Relaxed crystal structures

Ba3GaAs3 (Pnma), relaxed in HSEsol:
{"group": "Pnma", "cell": {"a": 13.284, "b": 19.852, "c": 6.762}, "sites": [["Ba", "4c", 0.0197, 0.25, 0.1641], ["Ba", "4c", 0.232, 0.25, 0.6871], ["Ba", "8d", 0.0108, 0.0754, 0.774], ["Ba", "8d", 0.2342, 0.0748, 0.3117], ["Ga", "8d", 0.1277, 0.665, 0.5169], ["As", "4c", 0.2711, 0.25, 0.2065], ["As", "4c", 0.4767, 0.25, 0.8259], ["As", "8d", 0.0175, 0.5912, 0.7258], ["As", "8d", 0.2398, 0.5923, 0.308]]}

LiBaAs (P-6m2), relaxed in HSEsol:
{"group": "P-6m2", "cell": {"a": 4.479, "c": 4.529}, "sites": [["Ba", "1a", 0, 0, 0], ["Li", "1d", "1/3", "2/3", 0.5], ["As", "1f", "2/3", "1/3", 0.5]]}

BaAgAs (P-6m2), relaxed in HSEsol:
{"group": "P-6m2", "cell": {"a": 4.534, "c": 4.546}, "sites": [["Ba", "1a", 0, 0, 0], ["Ag", "1d", "1/3", "2/3", 0.5], ["As", "1f", "2/3", "1/3", 0.5]]}

BaCdAs2 (Imm2), relaxed in HSEsol:
{"group": "Imm2", "cell": {"a": 4.192, "b": 23.227, "c": 4.356}, "sites": [["Ba", "4d", 0, 0.1093, 0], ["Cd", "4d", 0, 0.2508, 0.4972], ["As", "4d", 0, 0.3239, -0.0026], ["As", "2a", 0, 0, 0.4806], ["As", "2b", 0, 0.5, 0.6259]]}
